Relaxed surfaces of CsPbBr3 (Pnma)

Miller indices refer to the conventional cell with roughly a = 8.2 Å, b = 11.7 Å, c = 8.2 Å. A slab's termination, or an adsorbate's site, needn't be the most stable one. Unless it was free, the lattice is the bulk crystal's, which may come from another functional.

A (100) slab (24 Br, 8 Cs and 8 Pb atoms), relaxed in r2SCAN+rVV10:
40
Lattice="7.9088 0 0 0 11.7316 0 0 0 32.3398" pbc="T T F"
Br 2.713 5.984 8.485
Br 2.713 11.613 8.485
Pb 0.206 5.917 9.698
Pb 0.206 11.68 9.698
Br 0.013 2.933 9.891
Cs 3.663 2.933 10.285
Br 7.714 8.799 10.304
Cs 3.816 8.799 10.474
Br 5.591 0.205 11.678
Br 5.591 5.661 11.678
Br 1.49 5.924 12.234
Br 1.49 11.673 12.234
Cs 7.621 2.933 13.567
Pb 3.969 0.017 14.069
Pb 3.969 5.849 14.069
Br 4.163 8.799 14.131
Br 3.47 2.933 14.22
Cs 0.032 8.799 14.258
Br 6.368 0.27 15.665
Br 6.368 5.596 15.665
Br 2.414 6.136 16.675
Br 2.414 11.462 16.675
Cs 3.986 2.933 18.082
Br 7.424 8.799 18.119
Br 0.209 2.933 18.209
Pb 0.015 5.882 18.27
Pb 0.015 11.715 18.27
Cs 3.667 8.799 18.773
Br 5.444 0.059 20.105
Br 5.444 5.807 20.105
Br 1.637 6.071 20.662
Br 1.637 11.527 20.662
Cs 7.77 2.933 21.865
Br 3.76 2.933 22.036
Cs 7.617 8.799 22.055
Br 3.968 8.799 22.449
Pb 4.161 0.051 22.642
Pb 4.161 5.814 22.642
Br 6.667 0.118 23.855
Br 6.667 5.747 23.855
